Relaxed surfaces of Ti6C4O4K (P21/m)

Miller indices refer to the conventional cell with roughly a = 5.2 Å, b = 6.0 Å, c = 11.4 Å, beta = 89.5°. A slab's termination, or an adsorbate's site, needn't be the most stable one. Unless it was free, the lattice is the bulk crystal's, which may come from another functional.

A (001) slab (8 C, 2 K, 8 O and 12 Ti atoms), relaxed in r2SCAN:
30
Lattice="5.2242 0 0 0 6.0327 0 0 0 26.9068" pbc="T T F"
K 3.591 4.525 8.03
O 0.105 1.508 9.928
O 2.726 3.032 9.9
O 0.093 4.525 9.902
O 2.726 6.017 9.9
Ti 4.47 0.015 10.95
Ti 1.848 1.508 10.893
Ti 4.47 3.002 10.95
Ti 1.835 4.525 10.955
C 0.98 0.002 12.179
C 3.589 1.508 12.178
C 0.98 3.014 12.179
C 3.586 4.525 12.193
Ti 2.719 0 13.453
Ti 0.112 1.508 13.452
Ti 2.719 3.016 13.453
Ti 0.102 4.525 13.455
C 1.851 1.508 14.714
C 4.458 3.018 14.728
C 1.849 4.525 14.729
C 4.458 6.031 14.728
Ti 3.602 1.508 15.952
Ti 0.967 3.031 15.957
Ti 3.589 4.525 16.014
Ti 0.967 6.018 15.957
O 2.711 0.016 17.006
O 0.12 1.508 17.005
O 2.711 3.001 17.006
O 0.108 4.525 16.978
K 1.846 1.508 18.877

A (001) slab with K2 beyond the crystal's formula (8 C, 4 K, 8 O and 12 Ti atoms), relaxed in r2SCAN:
32
Lattice="5.2242 0 0 0 6.0327 0 0 0 27.0587" pbc="T T F"
K 1.601 1.508 7.961
K 3.735 4.525 8.031
O 2.719 0.004 9.93
O 2.719 3.012 9.93
O 0.109 1.508 9.978
O 0.107 4.525 9.961
Ti 4.461 0.01 11.029
Ti 4.461 3.007 11.029
Ti 1.838 4.525 11.014
Ti 1.846 1.508 11.078
C 3.587 4.525 12.246
C 3.591 1.508 12.258
C 0.978 3.019 12.255
C 0.978 6.03 12.255
Ti 2.719 0 13.529
Ti 0.109 1.508 13.539
Ti 2.719 3.016 13.529
Ti 0.104 4.525 13.519
C 4.459 0.003 14.804
C 1.851 1.508 14.813
C 4.459 3.014 14.804
C 1.846 4.525 14.8
Ti 3.6 1.508 16.045
Ti 0.977 3.026 16.03
Ti 3.591 4.525 15.981
Ti 0.977 6.023 16.03
O 0.106 1.508 17.098
O 2.719 3.02 17.128
O 0.104 4.525 17.08
O 2.719 6.029 17.128
K 1.703 1.508 19.028
K 3.837 4.525 19.097
